Relaxed structures from a DFT study of a Si dangling bond (backed by three N) near the interface of Si3N4 on the polar faces of Al0.25Ga0.75N

They can include metastable forms and reference structures, such as a clean host or a free molecule. Learned potentials proposed many of the starting structures, and made any amorphous part.

A reaction's end (Al20Ga55H22N146Si50, net moment 1 μB), relaxed in r2SCAN:
293
Lattice="11.4786 0 0 -0.4415 11.4701 0 -0.3003 -0.2072 23.7841" pbc="T T T"
H 7.28 10.31 0.017
N 10.198 1.203 0.471
N 0.045 6.633 0.535
N 9.177 4.41 0.676
N 6.99 1.982 0.777
N 3.83 2.713 0.834
N 0.752 3.524 0.835
N 6.091 5.036 0.764
N 2.127 8.9 0.842
N 10.565 9.684 0.816
N 4.305 11.078 0.773
N 1.637 0.418 0.941
N 8.31 7.374 0.918
N 5.258 8.043 0.923
N 3.102 5.803 0.959
N 7.471 10.424 1.002
Ga 8.742 2.501 1.238
Al 0.406 1.681 1.35
Ga 10.145 7.86 1.327
Al 9.252 10.971 1.308
Ga 6.538 0.278 1.417
Ga 3.36 0.891 1.436
Ga 5.687 3.189 1.39
Ga 10.953 4.874 1.396
Ga 7.839 5.576 1.44
Ga 1.791 7.051 1.376
Al 0.841 10.19 1.411
Ga 2.578 4.094 1.46
Al 4.768 6.272 1.453
Ga 6.996 8.635 1.547
Ga 3.907 9.329 1.491
N 8.791 2.516 3.247
N 9.23 10.939 3.227
N 0.359 1.756 3.266
N 10.966 4.847 3.308
N 10.106 7.844 3.288
N 0.862 10.078 3.321
N 6.529 0.207 3.365
N 3.492 0.954 3.381
N 5.663 3.322 3.351
N 2.576 4.055 3.406
N 7.827 5.548 3.364
N 4.827 6.329 3.373
N 1.736 7.113 3.371
N 3.899 9.321 3.418
N 6.953 8.615 3.454
Ga 1.685 0.447 3.917
Ga 10.099 1.243 3.937
Ga 6.998 2.014 3.926
Ga 9.203 4.287 3.947
Al 3.043 5.829 3.922
Ga 10.549 9.651 3.926
Ga 3.904 2.753 3.986
Ga 0.805 3.518 3.964
Al 6.09 5.056 3.97
Ga -0.032 6.61 3.989
Ga 8.336 7.343 3.974
Al 5.219 8.079 4.012
Al 2.139 8.858 3.993
Ga 7.458 10.437 3.967
Ga 4.346 11.143 4.03
N 2.999 5.844 5.848
N 1.694 0.461 5.89
N 10.098 1.228 5.89
N 6.989 1.958 5.898
N 3.896 2.751 5.928
N 0.775 3.544 5.918
N 9.254 4.3 5.897
N 6.108 5.043 5.856
N -0.03 6.559 5.94
N 8.338 7.36 5.91
N 5.192 8.13 5.891
N 2.165 8.853 5.895
N 10.537 9.652 5.878
N 7.424 10.457 5.918
N 4.37 11.13 5.982
Al 6.548 0.214 6.529
Ga 8.762 2.499 6.509
Ga 5.671 3.259 6.531
Ga 2.57 4.051 6.521
Al 10.983 4.802 6.52
Ga 7.875 5.557 6.495
Ga 4.775 6.32 6.515
Al 1.722 7.096 6.489
Ga 10.115 7.874 6.53
Ga 6.978 8.644 6.501
Al 3.894 9.366 6.521
Ga 0.832 10.146 6.547
Ga 9.212 10.917 6.54
Ga 3.454 0.964 6.561
Ga 0.385 1.738 6.556
N 6.537 0.216 8.432
N 10.992 4.791 8.416
N 7.827 5.554 8.43
N 1.727 7.096 8.379
N 6.946 8.626 8.445
N 3.922 9.33 8.411
N 3.422 1.002 8.524
N 0.418 1.7 8.527
N 8.758 2.502 8.451
N 5.632 3.284 8.489
N 2.612 4.007 8.482
N 4.828 6.316 8.474
N 10.107 7.911 8.471
N 0.847 10.192 8.52
N 9.213 10.915 8.491
Ga 9.2 4.312 9.027
Al 6.108 5.033 9.048
Ga -0.038 6.603 9.025
Ga 8.316 7.36 9.012
Al 5.222 8.091 9.027
Ga 10.088 1.236 9.108
Ga 6.981 1.998 9.09
Al 3.899 2.757 9.101
Ga 0.842 3.517 9.131
Ga 3.021 5.815 9.088
Ga 2.154 8.858 9.111
Ga 7.428 10.409 9.081
Ga 4.31 11.135 9.063
Al 1.719 0.454 9.168
Ga 10.56 9.694 9.188
N 9.194 4.313 10.949
N 6.128 5.002 10.941
N -0.017 6.643 10.947
N 8.343 7.382 10.92
N 5.21 8.088 10.913
N 3.902 2.765 11.001
N 2.964 5.842 11.035
N 7.43 10.412 11.043
N 4.262 11.05 11.003
N 1.687 0.455 11.093
N 10.068 1.296 11.052
N 7.039 1.981 11.061
N 0.817 3.495 11.13
N 2.179 8.806 11.078
N 10.558 9.755 11.207
Ga 10.966 4.867 11.524
Ga 6.464 0.168 11.587
Al 8.786 2.579 11.576
Ga 5.669 3.23 11.629
Ga 7.86 5.621 11.579
Ga 4.783 6.273 11.553
Ga 10.098 7.901 11.599
Ga 6.982 8.597 11.56
Al 3.928 9.268 11.604
Ga 3.476 0.969 11.709
Al 0.351 1.707 11.653
Al 1.669 7.071 11.674
Ga 2.603 4.058 11.781
Ga 9.13 11.026 11.754
Ga 0.943 10.117 11.866
H 0.226 1.51 13.23
H 3.724 1.127 13.288
N 6.091 0.009 13.418
N 8.94 2.946 13.383
N 10.79 5.202 13.45
N 6.976 8.284 13.447
N 8.071 5.772 13.495
N 5.005 6.112 13.451
N 1.391 7.152 13.546
N 9.989 7.82 13.492
N 4.055 8.695 13.554
N 5.573 3.145 13.724
N 2.95 4.278 13.655
N 9.019 -0.002 13.8
N 1.572 9.833 13.812
H 6.546 3.395 13.941
H -0.019 4.537 13.869
Si 9.144 4.567 13.931
H 4.258 9.63 13.948
Si 8.392 7.417 14.002
Si 5.486 7.621 14.04
Si -0.217 6.843 14.112
Si 4.553 4.659 14.209
H 0.441 2.653 14.29
Si 2.38 8.345 14.313
Si 5.601 1.344 14.443
H 9.319 10.973 14.351
Si 6.954 11.184 14.481
Si 8.835 1.722 14.562
N 0.548 3.391 15
N 7.257 1.386 15.141
Si 2.17 3.901 15.118
Si 0.892 10.606 15.105
N 1.522 0.808 15.373
N 10.666 10.651 15.527
N 9.197 4.321 15.6
N 3.367 2.741 15.706
N 8.46 7.859 15.709
N 4.654 0.466 15.766
N 10.091 1.838 15.766
N 5.684 7.657 15.752
N 6.584 10.179 15.785
N 4.706 4.84 15.941
N -0.389 6.793 15.864
Si 10.612 3.459 16.023
N 2.803 8.046 16.004
Si -0.104 0.81 16.132
Si 3.019 1.18 16.14
H 9.038 5.115 16.206
N 1.946 5.254 16.247
Si 7.032 8.591 16.292
Si 9.8 7.586 16.745
Si 4.367 7.93 16.746
N 1.278 10.024 16.746
Si 4.538 3.348 16.834
Si 5.264 10.866 16.774
H 6.424 2.069 16.92
Si 0.493 5.753 17
Si 3.441 5.396 17.053
Si -0.373 10.2 17.147
Si 2.503 9.167 17.447
N 4.24 9.578 17.382
N 11.068 4.21 17.464
N 5.698 2.371 17.576
H 6.8 6.046 17.691
N 2.591 1.354 17.788
N 10.291 8.919 17.788
N -0.15 0.317 17.858
N 9.39 6.435 17.936
N 6.85 0.124 18.028
N 4.053 6.703 17.951
N 7.08 8.77 18.005
N 3.497 4.006 18.054
H 2.029 0.62 18.191
N 0.592 6.751 18.434
H 8.747 2.137 18.485
Si 7.919 5.993 18.644
Si 7.368 10.363 18.731
Si 2.668 2.735 18.791
Si 10.055 3.887 18.901
Si 5.913 1.281 19.004
N 9.636 2.206 18.976
N 8.347 4.428 19.187
Si 10.557 6.512 19.221
N 2.1 8.849 19.183
Si 10.357 0.686 19.273
N 8.973 10.674 19.358
Si 10.103 9.297 19.491
Si 6.497 8.128 19.569
Si 4.266 6.285 19.676
N 4.975 -0.056 19.806
N 1.29 3.029 19.817
Si 1.592 7.268 19.782
N 10.921 4.978 19.929
N 3.803 2.306 19.982
N 5.417 4.917 20.045
N 2.549 5.856 20.106
N 7.492 6.863 20.098
N 4.888 7.932 20.119
N 6.391 2.482 20.226
N 9.89 7.773 20.166
N 6.637 9.757 20.17
Si 7.112 4.042 20.293
N 2.135 0.321 20.36
N -0.034 9.89 20.446
Si 1.711 10.066 20.428
Si 1.118 4.656 20.461
Si 3.768 0.743 20.649
Si 4.887 3.373 20.616
Si 4.781 9.745 20.65
Si 1.121 1.599 20.904
N 10.982 0.938 20.993
H -0.394 10.703 20.962
Si 8.688 7.375 21.321
N 0.691 7.369 21.4
H 0.149 8.232 21.358
N 3.135 9.887 21.52
Si 7.258 10.097 21.769
N 8.365 0.286 22.014
N 7.358 4.31 22.028
N 0.776 4.833 22.179
N 9.545 6.032 22.215
N 8.204 8.75 22.174
N 4.067 0.942 22.329
N 4.501 3.642 22.273
H 3.453 7.478 22.318
N 5.527 10.151 22.257
H 7.563 0.827 22.36
Si 9.806 1.258 22.371
N 1.663 2.296 22.392
N 10.114 3.038 22.376
Si -0.165 6.245 22.495
Si 8.963 4.405 22.685
H 3.311 6.829 22.659
Si 5.762 4.767 22.781
Si 4.047 10.828 22.807
Si 3.414 2.409 22.898
Si 0.371 3.354 22.895
H 1.901 8.671 23.604
H 10.214 9.454 23.576
H 7.946 7.324 23.691
H 4.989 7.881 23.686

A reaction's end (Al20Ga55H22N146Si50, net moment 1 μB), relaxed in r2SCAN:
293
Lattice="11.4786 0 0 -0.4415 11.4701 0 -0.3003 -0.2072 23.7841" pbc="T T T"
H 7.271 10.324 0.013
N 10.196 1.204 0.469
N 0.043 6.635 0.534
N 9.175 4.412 0.674
N 6.989 1.986 0.777
N 3.832 2.719 0.828
N 0.749 3.524 0.832
N 6.089 5.033 0.759
N 2.125 8.904 0.835
N 10.562 9.685 0.811
N 4.303 11.083 0.771
N 1.635 0.422 0.937
N 8.304 7.376 0.911
N 5.25 8.051 0.911
N 3.093 5.806 0.971
N 7.469 10.429 0.998
Ga 8.741 2.502 1.235
Al 0.402 1.681 1.348
Ga 10.139 7.862 1.323
Al 9.249 10.973 1.305
Ga 6.535 0.283 1.417
Ga 3.36 0.896 1.429
Ga 5.688 3.195 1.39
Ga 10.951 4.876 1.393
Ga 7.836 5.577 1.437
Al 4.77 6.279 1.44
Ga 1.78 7.063 1.376
Al 0.839 10.194 1.403
Ga 2.572 4.084 1.455
Ga 6.99 8.639 1.536
Ga 3.902 9.334 1.489
N 8.79 2.518 3.245
N 9.227 10.941 3.224
N 0.357 1.759 3.264
N 5.661 3.325 3.349
N 10.965 4.849 3.305
N 10.103 7.846 3.283
N 0.861 10.08 3.315
N 6.527 0.21 3.364
N 3.49 0.958 3.376
N 2.575 4.058 3.4
N 7.825 5.551 3.36
N 4.824 6.332 3.364
N 1.734 7.116 3.367
N 6.949 8.617 3.445
N 3.896 9.324 3.415
Ga 1.684 0.449 3.913
Ga 10.097 1.245 3.935
Ga 6.997 2.017 3.924
Ga 9.201 4.29 3.944
Al 3.042 5.832 3.919
Ga 10.547 9.653 3.922
Ga 3.904 2.756 3.983
Ga 0.802 3.52 3.962
Al 6.087 5.06 3.967
Ga -0.035 6.612 3.986
Ga 8.332 7.346 3.969
Al 5.216 8.082 4.006
Al 2.136 8.861 3.991
Ga 7.455 10.438 3.962
Ga 4.344 11.147 4.027
N 2.998 5.846 5.844
N 1.693 0.463 5.886
N 10.097 1.23 5.888
N 6.987 1.961 5.895
N 3.895 2.753 5.924
N 0.774 3.547 5.915
N 9.252 4.303 5.894
N 6.106 5.046 5.852
N -0.031 6.561 5.936
N 8.336 7.363 5.906
N 5.191 8.132 5.886
N 2.163 8.855 5.892
N 10.536 9.654 5.874
N 7.422 10.459 5.914
N 4.369 11.132 5.979
Al 6.547 0.216 6.526
Ga 8.761 2.502 6.507
Ga 5.669 3.262 6.529
Ga 2.569 4.054 6.519
Al 10.982 4.804 6.518
Ga 7.873 5.56 6.491
Ga 4.774 6.322 6.512
Al 1.721 7.098 6.487
Ga 10.113 7.877 6.526
Ga 6.976 8.646 6.498
Al 3.893 9.368 6.518
Ga 0.831 10.148 6.544
Ga 9.211 10.919 6.537
Ga 3.453 0.966 6.558
Ga 0.384 1.74 6.553
N 6.536 0.218 8.429
N 8.757 2.504 8.449
N 10.992 4.793 8.413
N 7.826 5.555 8.427
N 1.726 7.098 8.376
N 6.945 8.628 8.442
N 3.922 9.331 8.408
N 3.422 1.004 8.521
N 0.418 1.702 8.524
N 5.631 3.286 8.486
N 2.611 4.008 8.479
N 4.827 6.317 8.471
N 10.106 7.913 8.468
N 0.846 10.194 8.517
N 9.212 10.917 8.488
Ga 9.199 4.314 9.024
Al 6.107 5.035 9.046
Ga -0.039 6.605 9.022
Ga 8.315 7.362 9.01
Al 5.222 8.093 9.025
Ga 10.087 1.237 9.105
Ga 6.98 2 9.088
Al 3.898 2.759 9.099
Ga 0.842 3.519 9.129
Ga 3.021 5.817 9.086
Ga 2.154 8.86 9.108
Ga 7.428 10.41 9.079
Ga 4.309 11.136 9.061
Al 1.718 0.455 9.165
Ga 10.559 9.695 9.185
N 9.193 4.315 10.947
N 6.128 5.003 10.939
N -0.018 6.644 10.944
N 8.343 7.383 10.918
N 5.21 8.089 10.911
N 10.068 1.297 11.05
N 3.902 2.767 10.998
N 2.964 5.843 11.033
N 7.43 10.413 11.04
N 4.262 11.051 11.001
N 1.687 0.456 11.09
N 7.039 1.982 11.059
N 0.817 3.497 11.128
N 2.179 8.808 11.076
N 10.558 9.757 11.204
Ga 10.966 4.869 11.522
Ga 6.464 0.169 11.585
Al 8.785 2.581 11.575
Ga 5.669 3.232 11.627
Ga 7.86 5.622 11.578
Ga 4.783 6.274 11.552
Ga 10.098 7.902 11.598
Ga 6.982 8.598 11.558
Al 3.928 9.27 11.603
Ga 3.476 0.971 11.707
Al 0.351 1.708 11.651
Al 1.669 7.072 11.672
Ga 2.603 4.059 11.78
Ga 9.13 11.027 11.753
Ga 0.943 10.119 11.865
H 0.227 1.51 13.228
H 3.722 1.127 13.285
N 6.092 0.009 13.416
N 8.941 2.947 13.381
N 10.791 5.203 13.448
N 5.005 6.113 13.45
N 6.977 8.285 13.445
N 8.072 5.773 13.493
N 1.392 7.153 13.544
N 9.99 7.82 13.491
N 4.055 8.696 13.552
N 5.574 3.145 13.722
N 2.951 4.278 13.653
N 9.02 -0.002 13.798
N 1.572 9.834 13.811
H 6.547 3.395 13.938
H -0.018 4.537 13.867
Si 9.145 4.568 13.93
H 4.258 9.63 13.947
Si 8.393 7.418 14.002
Si 5.486 7.622 14.039
Si -0.216 6.844 14.111
Si 4.554 4.659 14.208
H 0.442 2.653 14.29
Si 2.381 8.345 14.312
H 9.32 10.973 14.35
Si 5.602 1.344 14.442
Si 6.955 11.184 14.48
Si 8.837 1.723 14.561
N 0.549 3.391 14.998
N 7.258 1.386 15.14
Si 2.171 3.901 15.116
Si 0.893 10.606 15.105
N 1.522 0.808 15.373
N 10.667 10.651 15.527
N 9.199 4.323 15.598
N 3.368 2.74 15.703
N 8.461 7.859 15.709
N 4.655 0.465 15.765
N 10.092 1.839 15.765
N 5.685 7.657 15.751
N 6.586 10.178 15.783
N 4.707 4.839 15.941
N -0.386 6.794 15.864
Si 10.614 3.46 16.022
N 2.804 8.048 16.002
Si -0.104 0.81 16.132
Si 3.021 1.179 16.139
H 9.04 5.117 16.204
N 1.948 5.255 16.244
Si 7.032 8.59 16.291
Si 9.802 7.586 16.745
Si 4.368 7.93 16.745
N 1.28 10.024 16.746
Si 4.537 3.347 16.834
Si 5.265 10.865 16.773
H 6.423 2.068 16.92
Si 0.497 5.755 17
Si 3.441 5.396 17.051
Si -0.371 10.2 17.147
Si 2.505 9.167 17.448
N 4.241 9.578 17.382
N 11.071 4.211 17.464
N 5.696 2.369 17.576
H 6.806 6.046 17.689
N 2.594 1.353 17.788
N 10.294 8.919 17.789
N -0.148 0.318 17.857
N 9.394 6.435 17.937
N 6.853 0.122 18.026
N 4.052 6.704 17.95
N 7.081 8.769 18.005
N 3.492 4.005 18.05
H 2.034 0.617 18.191
N 0.599 6.751 18.436
H 8.748 2.138 18.49
Si 7.923 5.992 18.644
Si 7.37 10.361 18.732
Si 2.667 2.735 18.79
Si 10.059 3.887 18.902
Si 5.917 1.278 19.003
N 9.64 2.207 18.976
N 8.352 4.428 19.189
Si 10.563 6.514 19.221
N 2.104 8.851 19.185
Si 10.359 0.686 19.273
N 8.975 10.673 19.358
Si 10.107 9.298 19.492
Si 6.498 8.127 19.569
Si 4.269 6.281 19.676
N 4.977 -0.057 19.805
N 1.288 3.029 19.816
Si 1.6 7.269 19.787
N 10.925 4.98 19.928
N 3.799 2.31 19.986
N 5.423 4.907 20.016
N 2.555 5.856 20.113
N 7.495 6.863 20.099
N 4.89 7.928 20.121
N 6.394 2.479 20.225
N 9.895 7.773 20.166
N 6.638 9.756 20.17
Si 7.111 4.043 20.289
N 2.138 0.321 20.361
N -0.031 9.89 20.448
Si 1.715 10.066 20.43
Si 1.121 4.656 20.462
Si 3.771 0.745 20.648
Si 4.891 3.376 20.607
Si 4.779 9.739 20.654
Si 1.124 1.6 20.903
N 10.985 0.938 20.994
H -0.391 10.704 20.964
Si 8.691 7.376 21.319
N 0.697 7.371 21.404
H 0.156 8.235 21.363
N 3.136 9.885 21.524
Si 7.259 10.097 21.768
N 8.366 0.286 22.01
N 7.355 4.31 22.028
N 0.774 4.833 22.179
N 9.546 6.033 22.213
N 8.206 8.75 22.174
H 7.561 0.831 22.345
N 4.072 0.946 22.327
N 4.511 3.655 22.266
N 5.529 10.152 22.258
Si 9.806 1.259 22.368
N 1.667 2.3 22.39
N 10.111 3.039 22.374
H 5.524 6.151 22.38
Si -0.163 6.246 22.494
Si 8.96 4.406 22.682
Si 5.775 4.757 22.787
Si 4.048 10.831 22.805
Si 3.424 2.419 22.89
Si 0.37 3.353 22.891
H 3.234 6.505 22.896
H 1.909 8.662 23.598
H 10.208 9.455 23.571
H 7.945 7.328 23.685
H 4.961 7.89 23.673

A reaction's end (Al20Ga55H22N146Si50, net moment 1 μB), relaxed in r2SCAN:
293
Lattice="11.4786 0 0 -0.4415 11.4701 0 -0.3003 -0.2072 23.7841" pbc="T T T"
H 7.263 10.311 0.009
N 10.194 1.203 0.468
N 0.042 6.632 0.54
N 9.174 4.412 0.677
N 6.985 1.982 0.779
N 3.826 2.709 0.836
N 0.748 3.522 0.837
N 6.084 5.031 0.768
N 2.119 8.9 0.841
N 10.558 9.681 0.816
N 4.302 11.076 0.774
N 1.632 0.416 0.942
N 3.095 5.803 0.945
N 8.304 7.373 0.922
N 5.223 8.049 0.938
N 7.463 10.42 0.994
Ga 8.738 2.5 1.236
Al 0.401 1.679 1.35
Ga 10.141 7.859 1.332
Al 9.244 10.968 1.304
Ga 6.534 0.277 1.417
Ga 3.356 0.889 1.438
Ga 5.681 3.184 1.399
Ga 10.95 4.874 1.398
Ga 7.833 5.571 1.444
Ga 1.788 7.05 1.375
Al 0.833 10.189 1.408
Ga 2.575 4.095 1.456
Al 4.755 6.269 1.452
Ga 6.979 8.632 1.541
Ga 3.889 9.337 1.508
N 8.787 2.516 3.246
N 9.223 10.938 3.224
N 0.354 1.755 3.266
N 10.962 4.846 3.309
N 10.1 7.843 3.291
N 0.856 10.077 3.32
N 6.524 0.206 3.366
N 3.487 0.953 3.383
N 5.657 3.32 3.356
N 2.572 4.056 3.403
N 7.821 5.547 3.366
N 4.819 6.327 3.374
N 1.733 7.113 3.372
N 6.945 8.613 3.449
N 3.89 9.324 3.429
Ga 1.679 0.445 3.917
Ga 10.093 1.242 3.936
Ga 6.995 2.013 3.928
Ga 9.199 4.286 3.948
Al 3.038 5.828 3.925
Ga 10.542 9.651 3.926
Ga 3.898 2.753 3.987
Ga 0.801 3.517 3.963
Al 6.083 5.056 3.972
Ga -0.036 6.609 3.99
Ga 8.329 7.343 3.974
Al 5.212 8.078 4.012
Al 2.131 8.857 3.998
Ga 7.452 10.435 3.965
Ga 4.341 11.146 4.035
N 2.995 5.844 5.85
N 1.69 0.46 5.89
N 10.094 1.227 5.889
N 6.985 1.958 5.899
N 3.892 2.75 5.929
N 0.772 3.544 5.918
N 9.25 4.3 5.898
N 6.104 5.042 5.857
N -0.034 6.558 5.941
N 8.333 7.36 5.91
N 5.189 8.13 5.891
N 2.159 8.853 5.899
N 10.532 9.652 5.878
N 7.419 10.456 5.917
N 4.367 11.13 5.985
Al 6.545 0.214 6.53
Ga 8.759 2.499 6.51
Ga 5.667 3.259 6.532
Ga 2.566 4.051 6.522
Al 10.98 4.802 6.52
Ga 7.871 5.557 6.495
Ga 4.772 6.319 6.516
Al 1.718 7.095 6.492
Ga 10.111 7.874 6.529
Ga 6.974 8.644 6.501
Al 3.89 9.366 6.522
Ga 0.828 10.146 6.548
Ga 9.208 10.917 6.539
Ga 3.45 0.964 6.562
Ga 0.382 1.738 6.556
N 6.535 0.216 8.433
N 10.99 4.791 8.416
N 7.825 5.554 8.43
N 1.725 7.096 8.38
N 6.944 8.626 8.445
N 3.921 9.329 8.411
N 3.42 1.002 8.524
N 0.416 1.7 8.527
N 8.756 2.502 8.452
N 5.63 3.284 8.489
N 2.61 4.006 8.483
N 4.826 6.315 8.475
N 10.105 7.911 8.471
N 0.845 10.192 8.521
N 9.211 10.915 8.491
Ga 9.198 4.312 9.027
Al 6.106 5.033 9.048
Ga -0.04 6.603 9.025
Ga 8.314 7.36 9.012
Al 5.221 8.091 9.027
Ga 10.086 1.236 9.108
Ga 6.98 1.998 9.09
Al 3.897 2.757 9.101
Ga 0.84 3.517 9.131
Ga 3.02 5.815 9.088
Ga 2.152 8.858 9.111
Ga 7.427 10.408 9.082
Ga 4.308 11.134 9.063
Al 1.716 0.454 9.168
Ga 10.558 9.694 9.188
N 9.193 4.314 10.949
N 6.128 5.002 10.942
N -0.017 6.643 10.947
N 8.343 7.382 10.921
N 5.21 8.088 10.914
N 3.902 2.765 11.001
N 2.964 5.842 11.035
N 7.43 10.412 11.043
N 4.262 11.05 11.004
N 1.686 0.455 11.094
N 10.068 1.296 11.052
N 7.039 1.982 11.061
N 0.817 3.496 11.131
N 2.179 8.807 11.078
N 10.557 9.756 11.207
Ga 10.966 4.868 11.524
Ga 6.464 0.168 11.586
Al 8.785 2.58 11.577
Ga 5.669 3.23 11.628
Ga 7.86 5.621 11.58
Ga 4.783 6.274 11.553
Ga 10.098 7.901 11.599
Ga 6.983 8.597 11.56
Al 3.928 9.269 11.605
Ga 3.475 0.969 11.709
Al 0.35 1.708 11.653
Al 1.67 7.071 11.674
Ga 2.603 4.058 11.78
Ga 9.13 11.026 11.754
Ga 0.943 10.117 11.866
H 0.224 1.512 13.231
H 3.723 1.127 13.287
N 6.093 0.011 13.417
N 8.942 2.948 13.383
N 6.979 8.285 13.447
N 10.792 5.203 13.45
N 8.073 5.773 13.496
N 5.006 6.113 13.451
N 1.394 7.152 13.545
N 9.992 7.82 13.492
N 4.057 8.696 13.554
N 5.576 3.146 13.723
N 2.953 4.277 13.654
N 9.022 -0.001 13.799
N 1.574 9.832 13.811
H 6.549 3.396 13.939
H -0.017 4.537 13.869
Si 9.147 4.568 13.933
H 4.26 9.63 13.948
Si 8.395 7.417 14.003
Si 5.488 7.622 14.04
Si -0.214 6.843 14.113
Si 4.555 4.659 14.208
H 0.443 2.654 14.29
Si 2.382 8.345 14.313
Si 5.604 1.346 14.443
H 9.321 10.974 14.35
Si 6.956 11.187 14.479
Si 8.838 1.724 14.562
N 0.551 3.391 15
N 7.26 1.388 15.14
Si 2.173 3.9 15.116
Si 0.896 10.607 15.103
N 1.526 0.809 15.369
N 10.67 10.653 15.526
N 9.201 4.323 15.601
N 3.37 2.742 15.705
N 8.465 7.86 15.71
N 4.657 0.468 15.766
N 10.094 1.839 15.765
N 5.688 7.658 15.752
N 6.587 10.181 15.782
N 4.71 4.84 15.94
N -0.382 6.795 15.865
Si 10.616 3.461 16.024
N 2.806 8.047 16.004
Si -0.1 0.813 16.129
Si 3.022 1.181 16.137
H 9.042 5.117 16.207
N 1.952 5.254 16.243
Si 7.036 8.593 16.288
Si 9.806 7.588 16.745
Si 4.37 7.931 16.745
N 1.284 10.027 16.745
Si 4.541 3.349 16.834
Si 5.267 10.867 16.772
H 6.428 2.072 16.92
Si 3.444 5.397 17.05
Si 0.503 5.754 17
Si -0.367 10.204 17.146
Si 2.507 9.168 17.447
N 4.243 9.579 17.38
N 11.075 4.212 17.466
N 5.701 2.373 17.575
H 6.808 6.056 17.706
N 2.59 1.355 17.785
N 10.3 8.921 17.788
N -0.144 0.322 17.855
N 9.401 6.435 17.937
N 4.055 6.703 17.949
N 6.852 0.128 18.025
N 7.087 8.776 18
N 3.498 4.009 18.053
H 2.029 0.621 18.189
N 0.612 6.747 18.437
H 8.75 2.143 18.487
Si 7.932 6.002 18.654
Si 7.374 10.368 18.726
Si 2.673 2.735 18.788
Si 10.062 3.89 18.905
Si 5.913 1.284 19.003
N 9.641 2.21 18.974
N 8.356 4.436 19.199
Si 10.574 6.51 19.216
N 2.106 8.852 19.185
Si 10.361 0.69 19.27
N 8.98 10.677 19.352
Si 10.115 9.302 19.492
Si 6.506 8.136 19.561
Si 4.273 6.288 19.675
N 4.98 -0.061 19.806
N 1.304 3.031 19.824
Si 1.606 7.272 19.793
N 10.932 4.979 19.931
N 3.818 2.299 19.967
N 5.423 4.918 20.044
N 2.566 5.866 20.13
N 7.511 6.884 20.102
N 4.895 7.937 20.104
N 6.399 2.483 20.225
N 9.92 7.771 20.16
N 6.644 9.764 20.167
Si 7.116 4.046 20.297
N 2.142 0.321 20.362
N -0.026 9.894 20.45
Si 1.72 10.065 20.432
Si 1.128 4.657 20.469
Si 3.775 0.741 20.648
Si 4.892 3.37 20.609
Si 4.789 9.743 20.65
Si 1.126 1.598 20.905
N 10.985 0.943 20.991
H -0.387 10.705 20.969
Si 8.717 7.401 21.316
N 0.712 7.375 21.419
H 0.169 8.238 21.377
N 3.144 9.873 21.525
Si 7.281 10.127 21.756
N 8.361 0.318 21.996
N 7.352 4.316 22.034
N 8.279 8.812 22.145
N 0.778 4.833 22.184
N 9.548 6.045 22.217
N 4.064 0.931 22.33
H 7.554 0.865 22.317
N 4.496 3.615 22.268
N 5.542 10.155 22.255
Si 9.807 1.271 22.366
N 1.66 2.292 22.396
N 10.113 3.046 22.376
H 5.978 6.849 22.441
H 6.308 7.547 22.449
Si -0.158 6.248 22.502
Si 8.96 4.415 22.686
Si 5.743 4.73 22.791
Si 4.053 10.82 22.807
Si 3.408 2.394 22.901
Si 0.37 3.354 22.897
H 1.9 8.672 23.604
H 10.196 9.447 23.576
H 7.956 7.297 23.694
H 4.946 7.902 23.703
